Relaxed structures from a DFT study of the Σ81 (778)[1-10] symmetric tilt grain boundary in bcc W

They can include metastable forms and reference structures, such as a clean host or a free molecule. Learned potentials proposed many of the starting structures, and made any amorphous part.

One form of the boundary (W102), relaxed in r2SCAN:
102
Lattice="4.4816 0 0 -2.2408 14.2604 0 0 0 26.037" pbc="T T T"
W 1.12 8.26 -0.001
W 3.361 4.395 0.298
W 1.12 0.518 0.534
W 1.12 10.886 0.731
W 3.361 7.024 1.016
W 1.12 3.171 1.302
W 1.12 13.547 1.5
W -1.12 9.65 1.735
W 1.12 5.797 2.051
W 3.361 1.933 2.263
W -1.12 12.3 2.425
W 1.12 8.432 2.761
W 3.361 4.56 3.062
W 1.12 0.697 3.276
W 1.12 11.069 3.456
W -1.12 7.198 3.74
W 1.12 3.359 4.064
W 1.12 13.735 4.233
W -1.12 9.823 4.487
W 1.12 5.945 4.801
W 3.361 2.095 4.9
W -1.12 12.446 4.984
W 1.12 8.684 5.532
W 3.361 4.735 5.992
W 1.12 0.995 6.165
W 1.12 11.294 6.194
W -1.12 7.414 6.3
W 3.361 2.373 7.396
W -1.12 12.835 7.376
W 1.12 6.285 7.51
W -1.12 10.096 7.554
W 1.12 14.058 8.097
W 1.12 3.698 8.18
W -1.12 7.61 8.746
W 1.12 11.421 8.872
W 1.12 1.074 9.048
W 3.361 4.92 9.178
W 1.12 8.845 9.551
W -1.12 12.663 9.904
W 3.361 2.306 10.028
W 1.12 6.162 10.257
W -1.12 10.042 10.556
W 1.12 13.922 10.815
W 1.12 3.554 10.98
W -1.12 7.4 11.329
W 1.12 11.267 11.578
W 1.12 0.902 11.776
W 3.361 4.768 11.991
W 1.12 8.645 12.297
W -1.12 12.508 12.573
W 3.361 2.139 12.748
W 1.12 6.001 13.017
W -1.12 9.865 13.316
W 1.12 13.742 13.552
W 1.12 3.375 13.749
W -1.12 7.236 14.034
W 1.12 11.09 14.321
W 1.12 0.714 14.519
W 3.361 4.61 14.754
W 1.12 8.463 15.069
W -1.12 12.327 15.282
W 3.361 1.961 15.444
W 1.12 5.828 15.78
W -1.12 9.7 16.08
W 1.12 13.564 16.295
W 1.12 3.192 16.475
W 3.361 7.063 16.758
W 1.12 10.902 17.082
W 1.12 0.526 17.251
W 3.361 4.437 17.505
W 1.12 8.315 17.819
W -1.12 12.166 17.919
W 3.361 1.814 18.003
W 1.12 5.577 18.55
W -1.12 9.525 19.01
W 1.12 2.967 19.213
W 1.12 13.265 19.183
W 3.361 6.847 19.318
W 3.361 1.425 20.395
W -1.12 11.888 20.414
W 1.12 7.976 20.529
W 3.361 4.164 20.573
W 1.12 0.202 21.115
W 1.12 10.563 21.199
W 3.361 6.651 21.765
W 1.12 2.839 21.891
W 1.12 13.187 22.067
W -1.12 9.34 22.196
W 1.12 5.415 22.569
W 3.361 1.597 22.923
W -1.12 11.954 23.046
W 1.12 8.098 23.275
W 3.361 4.219 23.574
W 1.12 0.339 23.834
W 1.12 10.706 23.999
W 3.361 6.861 24.347
W 1.12 2.993 24.597
W 1.12 13.358 24.795
W -1.12 9.493 25.01
W 1.12 5.616 25.315
W 3.361 1.752 25.592
W -1.12 12.122 25.767

One form of the boundary (W102), relaxed in r2SCAN:
102
Lattice="4.4816 0 0 -2.2408 14.2604 0 0 0 26.0369" pbc="T T T"
W 1.12 9.865 0.214
W 3.361 6.001 0.513
W 1.12 2.139 0.782
W 1.12 12.508 0.957
W -1.12 8.645 1.234
W 1.12 4.768 1.539
W 3.361 0.902 1.754
W -1.12 11.268 1.952
W 1.12 7.4 2.201
W 3.361 3.554 2.55
W -1.12 13.922 2.715
W 1.12 10.042 2.975
W 3.361 6.162 3.274
W 1.12 2.307 3.502
W 1.12 12.664 3.626
W -1.12 8.845 3.979
W 1.12 4.921 4.353
W 3.361 1.074 4.482
W -1.12 11.421 4.658
W 1.12 7.61 4.784
W 3.361 3.698 5.35
W -1.12 14.059 5.434
W 3.361 6.285 6.02
W 1.12 10.096 5.976
W 1.12 2.373 6.135
W 1.12 12.835 6.154
W 1.12 7.414 7.23
W -1.12 11.294 7.336
W 3.361 0.995 7.366
W 1.12 4.735 7.539
W -1.12 8.684 7.999
W 1.12 12.446 8.546
W 1.12 2.095 8.63
W 3.361 5.945 8.73
W 1.12 9.823 9.044
W -1.12 13.735 9.298
W 3.361 3.358 9.466
W 1.12 7.198 9.79
W -1.12 11.069 10.074
W 3.361 0.696 10.254
W 1.12 4.56 10.469
W -1.12 8.432 10.769
W 1.12 12.3 11.105
W 1.12 1.933 11.267
W 3.361 5.797 11.48
W 1.12 9.65 11.795
W -1.12 13.546 12.03
W 3.361 3.17 12.228
W 1.12 7.024 12.515
W -1.12 10.886 12.8
W 3.361 0.518 12.997
W 1.12 4.395 13.233
W -1.12 8.26 13.532
W 1.12 12.122 13.801
W 1.12 1.752 13.976
W 3.361 5.615 14.252
W 1.12 9.492 14.558
W -1.12 13.358 14.773
W 3.361 2.993 14.971
W 1.12 6.86 15.22
W -1.12 10.706 15.569
W 3.361 0.338 15.734
W 1.12 4.218 15.993
W -1.12 8.098 16.292
W 1.12 11.954 16.521
W 1.12 1.597 16.645
W 3.361 5.415 16.998
W 1.12 9.34 17.371
W -1.12 13.186 17.5
W 3.361 2.839 17.677
W 1.12 6.65 17.802
W -1.12 10.562 18.369
W 3.361 0.202 18.452
W 1.12 4.164 18.994
W -1.12 7.975 19.038
W 1.12 1.425 19.172
W 1.12 11.888 19.153
W 1.12 6.847 20.249
W 3.361 2.967 20.354
W -1.12 13.265 20.384
W 1.12 9.525 20.557
W 3.361 5.577 21.017
W 1.12 1.814 21.564
W 1.12 12.166 21.648
W -1.12 8.315 21.748
W 1.12 4.437 22.062
W 3.361 0.526 22.316
W -1.12 10.902 22.485
W 1.12 7.063 22.809
W 3.361 3.192 23.093
W -1.12 13.564 23.272
W 1.12 9.701 23.487
W 3.361 5.829 23.787
W 1.12 1.961 24.124
W 1.12 12.327 24.285
W -1.12 8.463 24.498
W 1.12 4.61 24.813
W 3.361 0.714 25.049
W -1.12 11.09 25.247
W 1.12 7.236 25.533
W 3.361 3.375 25.818
W -1.12 13.743 26.015

One form of the boundary (W102), relaxed in r2SCAN:
102
Lattice="4.4816 0 0 -2.2408 14.2604 0 0 0 26.0329" pbc="T T T"
W -1.12 9.527 0.271
W 1.12 5.62 0.433
W 3.361 1.735 0.636
W -1.12 12.168 1
W 1.12 8.293 1.241
W 3.361 4.387 1.39
W 1.12 0.508 1.684
W 1.12 10.945 2.003
W 3.361 7.06 2.16
W 1.12 3.134 2.305
W 1.12 13.552 2.741
W -1.12 9.711 3.023
W 1.12 5.807 3.156
W 3.361 1.901 3.372
W -1.12 12.352 3.777
W 1.12 8.501 3.987
W 3.361 4.602 4.118
W 1.12 0.625 4.503
W 1.12 11.121 4.687
W 1.12 3.286 4.824
W -1.12 7.221 4.751
W 1.12 13.814 5.739
W 3.361 2.217 6.041
W 1.12 6.203 5.959
W -1.12 10.089 5.955
W 1.12 3.85 7.162
W -1.12 7.691 7.186
W 1.12 11.493 7.215
W 1.12 1.137 7.328
W 3.361 5.084 7.837
W 1.12 8.939 7.952
W -1.12 12.812 8.027
W 3.361 2.487 8.647
W 1.12 6.35 8.812
W -1.12 10.204 8.907
W 1.12 14.08 9.031
W 1.12 3.679 9.664
W -1.12 7.567 9.791
W 1.12 11.449 9.884
W 1.12 1.013 10.176
W 3.361 4.933 10.571
W 1.12 8.823 10.709
W -1.12 12.694 10.852
W 3.361 2.257 11.282
W 1.12 6.167 11.53
W -1.12 10.06 11.662
W 1.12 13.906 11.902
W 1.12 3.501 12.304
W -1.12 7.404 12.485
W 1.12 11.296 12.63
W 1.12 0.864 12.968
W 3.361 4.734 13.287
W 1.12 8.641 13.45
W -1.12 12.526 13.652
W 3.361 2.092 14.016
W 1.12 5.967 14.257
W -1.12 9.873 14.407
W 1.12 13.752 14.701
W 1.12 3.316 15.019
W -1.12 7.201 15.177
W 1.12 11.126 15.321
W 1.12 0.708 15.758
W 3.361 4.549 16.039
W 1.12 8.453 16.172
W -1.12 12.36 16.389
W 3.361 1.908 16.794
W 1.12 5.76 17.004
W -1.12 9.658 17.134
W 1.12 13.635 17.52
W 1.12 3.14 17.704
W 3.361 7.039 17.768
W 1.12 10.975 17.84
W 1.12 0.446 18.756
W 3.361 4.171 18.972
W 1.12 8.057 18.975
W -1.12 12.044 19.057
W 1.12 2.768 20.232
W 3.361 6.569 20.202
W 1.12 10.41 20.178
W 1.12 13.124 20.345
W -1.12 9.176 20.854
W 3.361 1.448 21.044
W 1.12 5.321 20.968
W -1.12 11.774 21.663
W 1.12 7.911 21.828
W 3.361 4.056 21.924
W 1.12 0.18 22.047
W 1.12 10.581 22.68
W 3.361 6.694 22.807
W 1.12 2.812 22.9
W 1.12 13.248 23.193
W -1.12 9.328 23.587
W 1.12 5.438 23.725
W 3.361 1.567 23.869
W -1.12 12.004 24.298
W 1.12 8.094 24.546
W 3.361 4.201 24.678
W 1.12 0.354 24.919
W 1.12 10.759 25.321
W 3.361 6.856 25.502
W 1.12 2.965 25.647
W 1.12 13.397 25.984

One form of the boundary (W204), relaxed in r2SCAN:
204
Lattice="8.9633 0 0 -2.2408 14.2604 0 0 0 26.0393" pbc="T T T"
W 1.13 7.091 0.264
W 5.594 7.091 0.264
W 3.362 3.236 0.548
W 7.844 3.228 0.544
W 3.364 13.611 0.743
W -1.121 13.609 0.764
W 1.123 9.715 0.989
W 5.602 9.718 0.986
W 7.844 5.848 1.27
W 3.362 5.863 1.282
W 1.118 2.003 1.526
W 5.606 1.994 1.539
W 1.125 12.371 1.71
W 5.601 12.365 1.709
W -1.119 8.498 1.984
W 3.361 8.493 2
W 1.124 4.628 2.294
W 5.599 4.631 2.295
W 3.357 0.765 2.535
W 7.848 0.767 2.535
W -1.12 11.126 2.723
W 3.362 11.134 2.711
W 1.109 7.247 2.987
W 5.615 7.253 2.982
W 3.368 3.416 3.292
W 7.841 3.423 3.322
W -1.118 13.791 3.483
W 3.365 13.799 3.479
W 1.123 9.891 3.724
W 5.599 9.889 3.723
W 3.363 6.011 4.029
W 7.841 6.026 4.021
W 1.13 2.163 4.202
W 5.588 2.194 4.24
W 1.108 12.527 4.34
W 5.614 12.527 4.35
W -1.118 8.7 4.749
W 3.361 8.694 4.732
W 1.185 4.768 5.186
W 5.545 4.781 5.153
W 7.882 0.951 5.332
W 3.35 0.976 5.357
W -1.123 11.306 5.449
W 3.359 11.29 5.429
W 1.119 7.463 5.594
W 5.608 7.463 5.588
W 7.844 3.624 6.099
W 3.361 13.96 6.178
W 1.185 10.022 6.634
W 5.542 10.013 6.633
W 1.151 2.313 6.735
W 5.625 2.29 6.815
W 3.364 6.237 6.767
W 7.846 6.221 6.75
W 1.107 12.711 6.796
W 5.597 12.704 6.812
W 3.367 3.66 7.446
W -1.124 14.019 7.387
W -1.12 8.819 7.528
W 1.166 7.47 8.067
W 5.557 7.463 8.062
W -1.129 11.406 8.138
W 3.359 11.401 8.144
W 3.4 0.991 8.226
W 7.826 1.014 8.198
W 1.055 4.825 8.397
W 5.68 4.808 8.356
W 3.362 8.804 8.782
W 1.103 2.258 9.316
W 1.141 12.624 9.252
W 5.575 12.629 9.263
W 5.609 2.229 9.355
W 3.359 6.095 9.521
W 7.843 6.089 9.504
W 1.068 9.944 9.732
W 5.65 9.946 9.728
W -1.119 13.874 10.09
W 3.359 13.876 10.103
W 3.357 3.491 10.225
W 7.848 3.484 10.259
W 1.108 7.341 10.593
W 5.612 7.337 10.588
W -1.122 11.183 10.834
W 3.36 11.201 10.837
W 3.364 0.849 11.034
W 7.835 0.85 11.033
W 1.117 4.698 11.253
W 5.603 4.696 11.254
W 3.36 8.594 11.528
W -1.121 8.578 11.552
W 1.118 12.432 11.852
W 5.603 12.439 11.854
W 1.122 2.07 12.02
W 5.598 2.081 12.037
W 3.361 5.931 12.254
W 7.842 5.944 12.261
W 5.604 9.795 12.549
W 1.118 9.796 12.552
W -1.122 13.68 12.817
W 3.36 13.682 12.804
W 3.36 3.31 13.009
W 7.842 3.311 13.002
W 1.129 7.169 13.284
W 5.593 7.17 13.284
W -1.122 11.033 13.563
W 3.36 11.025 13.568
W 3.359 0.649 13.763
W 7.843 0.651 13.783
W 1.121 4.542 14.005
W 5.6 4.546 14.009
W -1.121 8.413 14.29
W 3.361 8.397 14.302
W 5.604 12.257 14.545
W 1.117 12.266 14.559
W 1.121 1.895 14.729
W 5.597 1.889 14.73
W 3.361 5.767 15.02
W 7.842 5.762 15.004
W 1.123 9.63 15.314
W 5.598 9.632 15.314
W -1.125 13.493 15.554
W 3.365 13.495 15.555
W 3.36 3.126 15.73
W 7.843 3.135 15.743
W 1.108 7.007 16.002
W 5.614 7.013 16.007
W -1.118 10.838 16.341
W 3.355 10.845 16.312
W 3.357 0.462 16.498
W 7.841 0.469 16.503
W 1.123 4.371 16.743
W 5.6 4.37 16.743
W -1.119 8.235 17.04
W 3.359 8.249 17.049
W 5.593 12.098 17.221
W 1.134 12.067 17.26
W 1.108 1.733 17.37
W 5.614 1.734 17.359
W 3.361 5.567 17.752
W 7.841 5.561 17.769
W 1.177 9.48 18.173
W 5.538 9.492 18.206
W 3.364 2.971 18.449
W -1.16 13.31 18.352
W 3.372 13.284 18.377
W 7.845 2.954 18.469
W 1.115 6.797 18.608
W 5.603 6.797 18.613
W -1.121 10.637 19.118
W 3.361 0.3 19.197
W 1.181 4.248 19.653
W 5.537 4.238 19.654
W 5.615 1.55 19.816
W 1.125 1.557 19.832
W -1.124 8.04 19.77
W 3.358 8.024 19.786
W 5.571 11.947 19.755
W 1.097 11.97 19.835
W 7.847 0.241 20.406
W 7.843 5.441 20.548
W 3.356 10.601 20.466
W 1.165 6.798 21.081
W 5.557 6.79 21.087
W 3.364 2.859 21.163
W 7.851 2.854 21.158
W -1.104 13.247 21.218
W 3.323 13.269 21.246
W 5.667 9.435 21.416
W 1.043 9.452 21.375
W 3.361 5.457 21.802
W 1.147 1.631 22.282
W 5.581 1.637 22.271
W 5.62 12.003 22.335
W 1.113 12.032 22.374
W -1.121 8.172 22.523
W 3.364 8.165 22.54
W 1.072 4.314 22.747
W 5.654 4.317 22.751
W 3.364 0.385 23.123
W 7.841 0.387 23.11
W 3.366 10.769 23.244
W -1.126 10.776 23.278
W 1.111 6.924 23.607
W 5.615 6.919 23.612
W 3.363 3.06 23.857
W 7.845 3.078 23.854
W -1.113 13.411 24.052
W 3.359 13.412 24.054
W 1.119 9.565 24.274
W 5.605 9.563 24.273
W 3.362 5.666 24.548
W 7.843 5.683 24.571
W 1.119 1.822 24.873
W 5.604 1.828 24.872
W 5.601 12.19 25.039
W 1.125 12.179 25.056
W -1.119 8.317 25.28
W 3.362 8.329 25.273
W 1.119 4.465 25.568
W 5.605 4.465 25.571
W 3.363 0.578 25.824
W 7.844 0.58 25.836
W -1.12 10.95 26.021
W 3.362 10.95 26.028

One form of the boundary (W202), relaxed in r2SCAN:
202
Lattice="8.9633 0 0 -2.2408 14.2604 0 0 0 25.8252" pbc="T T T"
W 2.315 12.812 0.057
W 6.798 12.811 0.061
W 0.066 8.948 0.358
W 4.55 8.948 0.363
W 2.31 5.033 0.548
W 6.79 5.035 0.55
W 0.073 1.167 0.811
W 4.559 1.168 0.804
W 0.071 11.592 1.077
W 4.554 11.595 1.089
W 2.309 7.709 1.34
W 6.786 7.709 1.341
W 0.071 3.792 1.548
W 4.554 3.793 1.547
W 0.075 14.198 1.78
W 4.559 14.202 1.846
W 2.31 10.369 2.101
W 6.784 10.372 2.098
W 0.068 6.466 2.307
W 4.546 6.468 2.303
W 2.316 2.557 2.548
W 6.801 2.555 2.566
W 2.328 12.986 2.842
W 6.79 12.987 2.846
W 0.061 9.135 3.054
W 4.542 9.144 3.061
W 2.308 5.213 3.216
W 6.785 5.213 3.213
W 0.057 1.34 3.599
W 4.58 1.35 3.572
W 0.068 11.738 3.853
W 4.542 11.776 3.891
W 2.308 7.896 4.065
W 6.78 7.894 4.066
W 0.066 3.949 4.261
W 4.553 3.955 4.259
W 2.333 0.103 4.425
W 6.804 0.143 4.666
W 2.297 10.57 4.875
W 6.775 10.569 4.878
W 0.063 6.675 5.01
W 4.537 6.673 5.015
W 2.305 2.734 5.324
W 6.801 2.712 5.376
W 2.293 13.18 5.592
W 6.763 13.152 5.584
W 2.314 5.377 5.74
W 6.764 5.381 5.724
W 0.047 9.287 5.665
W 4.53 9.304 5.671
W 4.657 1.546 6.485
W 2.201 0.427 6.852
W 4.477 4.215 6.946
W 0.011 4.312 6.894
W 2.243 8.172 6.917
W 6.716 8.173 6.913
W 0 11.995 6.896
W 4.467 12.067 6.912
W -0.192 1.69 7.26
W 2.18 5.728 8.118
W 6.665 5.712 8.103
W 4.426 9.553 8.143
W -0.052 9.513 8.15
W 2.196 13.359 8.232
W 6.635 13.381 8.223
W 2.191 3.014 8.356
W 6.656 2.982 8.359
W -0.061 6.924 8.84
W 4.425 6.928 8.824
W 2.176 10.8 8.944
W 6.667 10.802 8.943
W 6.618 0.398 9.107
W 2.159 0.393 9.315
W -0.069 4.23 9.554
W 4.415 4.267 9.59
W 2.181 8.185 9.784
W 6.656 8.179 9.781
W -0.076 12.008 9.946
W 4.413 12.037 9.922
W -0.093 1.623 10.192
W 4.425 1.637 10.172
W 2.173 5.488 10.625
W 6.661 5.487 10.619
W -0.065 9.395 10.772
W 4.418 9.404 10.764
W 2.168 13.258 10.941
W 6.636 13.259 10.942
W 2.168 2.833 11.23
W 6.643 2.831 11.215
W -0.066 6.741 11.532
W 4.415 6.747 11.533
W 2.173 10.648 11.716
W 6.652 10.645 11.711
W 6.646 0.225 11.929
W 2.166 0.224 11.986
W -0.07 4.067 12.264
W 4.414 4.074 12.272
W 2.175 7.986 12.497
W 6.655 7.985 12.496
W -0.075 11.871 12.712
W 4.407 11.872 12.701
W -0.076 1.449 12.974
W 4.407 1.449 12.969
W 2.173 5.312 13.276
W 6.657 5.313 13.271
W -0.068 9.225 13.463
W 4.412 9.228 13.461
W 2.163 13.093 13.717
W 6.649 13.094 13.723
W 2.168 2.666 14.002
W 6.651 2.668 13.99
W -0.063 6.552 14.253
W 4.413 6.552 14.252
W 2.168 10.467 14.459
W 6.652 10.469 14.46
W 6.647 0.062 14.692
W 2.163 0.058 14.758
W -0.062 3.889 15.01
W 4.413 3.891 15.013
W 2.176 7.792 15.215
W 6.654 7.795 15.219
W -0.079 11.705 15.478
W 4.406 11.704 15.461
W -0.067 1.273 15.758
W 4.394 1.274 15.754
W 2.181 5.116 15.973
W 6.662 5.125 15.967
W -0.063 9.048 16.126
W 4.414 9.048 16.129
W 2.142 12.911 16.484
W 6.665 12.92 16.512
W 2.18 2.484 16.803
W 6.655 2.523 16.765
W -0.057 6.367 16.978
W 4.415 6.364 16.977
W 2.169 10.306 17.172
W 6.657 10.312 17.174
W 4.39 14.158 17.338
W -0.082 14.118 17.579
W -0.053 3.691 17.79
W 4.425 3.69 17.787
W 2.186 7.587 17.928
W 6.659 7.585 17.923
W 4.417 11.526 18.236
W -0.079 11.548 18.288
W -0.04 1.108 18.496
W 4.429 1.081 18.504
W 2.192 4.957 18.583
W 6.676 4.974 18.577
W -0.042 8.88 18.636
W 4.409 8.883 18.652
W 2.065 12.714 19.398
W 2.256 2.193 19.824
W 6.722 2.266 19.809
W 0.007 6.087 19.826
W 4.479 6.089 19.829
W 6.711 9.949 19.807
W 4.522 13.833 19.764
W 2.245 10.045 19.859
W 6.915 12.571 20.173
W 0.057 8.548 21.016
W 4.542 8.532 21.03
W 0.087 0.879 21.136
W 4.526 0.902 21.145
W 2.296 4.707 21.056
W 6.775 4.748 21.063
W 4.532 11.246 21.268
W 0.067 11.279 21.272
W 2.297 7.332 21.737
W 6.784 7.336 21.753
W 0.056 3.458 21.856
W 4.546 3.461 21.857
W 0.104 13.863 22.02
W 4.564 13.868 22.228
W 2.308 9.993 22.502
W 6.792 10.031 22.466
W 0.067 6.081 22.694
W 4.541 6.075 22.696
W 2.309 2.224 22.835
W 6.799 2.252 22.858
W 2.297 12.623 23.084
W 6.815 12.637 23.105
W 0.061 8.773 23.531
W 4.549 8.772 23.537
W 2.305 4.856 23.677
W 6.787 4.865 23.685
W 0.086 1.001 23.854
W 4.554 1.002 23.854
W 0.08 11.429 24.128
W 4.554 11.428 24.143
W 2.308 7.513 24.445
W 6.788 7.52 24.444
W 0.07 3.616 24.623
W 4.55 3.612 24.628
W 0.077 14.035 24.842
W 4.556 14.036 24.898
W 2.309 10.186 25.185
W 6.793 10.194 25.177
W 0.068 6.275 25.409
W 4.547 6.275 25.41
W 2.315 2.388 25.613
W 6.797 2.389 25.625

The cleaved cell (W102, net moment 0.8 μB), relaxed in r2SCAN with forces of up to 0.15 eV/Å left:
102
Lattice="4.4816 0 0 -2.2408 14.2604 0 0 0 39.037" pbc="T T F"
W 1.121 1.165 6.705
W -1.12 12.801 7.37
W 3.362 2.387 7.529
W 1.121 6.333 7.887
W -1.12 10.171 8.057
W 1.121 14.037 8.174
W 1.121 3.689 8.43
W -1.12 7.547 8.724
W 1.121 11.402 8.877
W 1.121 1.042 9.173
W 3.362 4.904 9.272
W 1.121 8.802 9.544
W -1.12 12.668 9.901
W 3.362 2.264 10.133
W 1.121 6.151 10.382
W -1.12 10.021 10.623
W 1.121 13.883 10.893
W 1.121 3.517 11.104
W -1.12 7.378 11.365
W 1.121 11.237 11.632
W 1.121 0.851 11.911
W 3.362 4.741 12.106
W 1.121 8.618 12.383
W -1.12 12.464 12.654
W 3.362 2.095 12.862
W 1.121 5.974 13.131
W -1.12 9.827 13.4
W 1.121 13.687 13.642
W 1.121 3.339 13.862
W -1.12 7.204 14.121
W 1.121 11.052 14.405
W 1.121 0.67 14.616
W 3.362 4.572 14.862
W 1.121 8.43 15.156
W -1.12 12.287 15.365
W 3.362 1.912 15.54
W 1.121 5.797 15.871
W -1.12 9.663 16.155
W 1.121 13.519 16.384
W 1.121 3.151 16.571
W 3.362 7.033 16.842
W 1.121 10.867 17.159
W 1.121 0.482 17.346
W 3.362 4.397 17.586
W 1.121 8.281 17.9
W -1.12 12.116 18.013
W 3.362 1.774 18.102
W 1.121 5.553 18.63
W -1.12 9.511 19.143
W 1.121 2.941 19.309
W 1.121 13.25 19.292
W 3.362 6.809 19.401
W 3.362 1.429 20.501
W -1.12 11.918 20.518
W 3.362 4.177 20.636
W 1.121 8.006 20.607
W 1.121 0.222 21.242
W 1.121 10.589 21.314
W 3.362 6.707 21.849
W 1.121 2.87 21.989
W 1.121 13.211 22.19
W -1.12 9.386 22.326
W 1.121 5.449 22.662
W 3.362 1.623 23.031
W -1.12 11.987 23.167
W 1.121 8.133 23.375
W 3.362 4.256 23.659
W 1.121 0.368 23.943
W 1.121 10.745 24.119
W 3.362 6.9 24.43
W 1.121 3.008 24.688
W 1.121 13.396 24.919
W -1.12 9.537 25.112
W 1.121 5.643 25.394
W 3.362 1.779 25.694
W -1.12 12.167 25.892
W 1.121 8.297 26.113
W 3.362 4.422 26.386
W 1.121 0.547 26.699
W 1.121 10.927 26.868
W 3.362 7.07 27.117
W 1.121 3.192 27.431
W 1.121 13.586 27.68
W -1.12 9.707 27.87
W 1.121 5.83 28.143
W 3.362 1.973 28.444
W -1.12 12.337 28.66
W 1.121 8.473 28.881
W 3.362 4.621 29.145
W 1.121 0.73 29.518
W 1.121 11.104 29.609
W -1.12 7.25 29.855
W 1.121 3.363 30.182
W 1.121 13.756 30.367
W -1.12 9.897 30.703
W 1.121 5.988 30.874
W 3.362 2.125 31.006
W -1.12 12.492 31.266
W 1.121 8.613 31.517
W 3.362 4.767 31.68
W 1.121 11.263 32.093
W -1.12 7.389 32.332

The cleaved cell (W102, net moment 0.7 μB), relaxed in r2SCAN with forces of up to 0.15 eV/Å left:
102
Lattice="4.4816 0 0 -2.2408 14.2604 0 0 0 39.037" pbc="T T F"
W -1.12 12.789 6.66
W 3.362 2.418 6.883
W -1.12 10.173 7.323
W 1.121 14.018 7.466
W 1.121 3.654 7.711
W -1.12 7.543 8
W 1.121 11.396 8.125
W 1.121 1.052 8.269
W 3.362 4.918 8.622
W 1.121 8.778 8.825
W -1.12 12.658 9.136
W 3.362 2.262 9.361
W 1.121 6.154 9.484
W -1.12 10.03 9.862
W 1.121 13.883 10.097
W 1.121 3.5 10.309
W -1.12 7.39 10.569
W 1.121 11.235 10.862
W 1.121 0.859 11.089
W 3.362 4.754 11.307
W 1.121 8.605 11.589
W -1.12 12.47 11.876
W 3.362 2.087 12.08
W 1.121 5.974 12.309
W -1.12 9.83 12.635
W 1.121 13.693 12.858
W 1.121 3.337 13.07
W -1.12 7.205 13.337
W 1.121 11.045 13.622
W 1.121 0.671 13.829
W 3.362 4.579 14.06
W 1.121 8.419 14.364
W -1.12 12.288 14.584
W 3.362 1.914 14.747
W 1.121 5.793 15.082
W -1.12 9.666 15.382
W 1.121 13.517 15.592
W 1.121 3.152 15.773
W 3.362 7.035 16.047
W 1.121 10.861 16.38
W 1.121 0.489 16.542
W 3.362 4.394 16.787
W 1.121 8.274 17.108
W -1.12 12.127 17.23
W 3.362 1.773 17.311
W 1.121 5.555 17.821
W -1.12 9.503 18.385
W 1.121 2.952 18.521
W 1.121 13.26 18.507
W 3.362 6.796 18.606
W 3.362 1.443 19.714
W -1.12 11.917 19.733
W 3.362 4.184 19.842
W 1.121 8.018 19.818
W 1.121 0.227 20.435
W 1.121 10.6 20.528
W 3.362 6.732 21.054
W 1.121 2.873 21.195
W 1.121 13.223 21.401
W -1.12 9.401 21.556
W 1.121 5.461 21.855
W 3.362 1.632 22.237
W -1.12 12.002 22.381
W 1.121 8.148 22.583
W 3.362 4.27 22.861
W 1.121 0.379 23.161
W 1.121 10.761 23.34
W 3.362 6.908 23.643
W 1.121 3.028 23.892
W 1.121 13.399 24.125
W -1.12 9.549 24.331
W 1.121 5.662 24.598
W 3.362 1.79 24.903
W -1.12 12.171 25.112
W 1.121 8.32 25.332
W 3.362 4.425 25.611
W 1.121 0.549 25.886
W 1.121 10.946 26.098
W 3.362 7.093 26.332
W 1.121 3.206 26.63
W 1.121 13.589 26.882
W -1.12 9.719 27.109
W 1.121 5.84 27.299
W 3.362 1.975 27.648
W -1.12 12.355 27.887
W 1.121 8.496 28.108
W 3.362 4.626 28.343
W 1.121 0.741 28.632
W 1.121 11.118 28.859
W -1.12 7.263 29.083
W 1.121 3.382 29.433
W 1.121 13.775 29.712
W 1.121 6.01 29.975
W -1.12 9.882 29.956
W 3.362 2.17 30.291
W -1.12 12.524 30.531
W 1.121 8.635 30.808
W 1.121 0.897 31.116
W 3.362 4.828 31.083
W 1.121 11.294 31.348
W -1.12 7.354 31.687
W 1.121 5.972 32.377
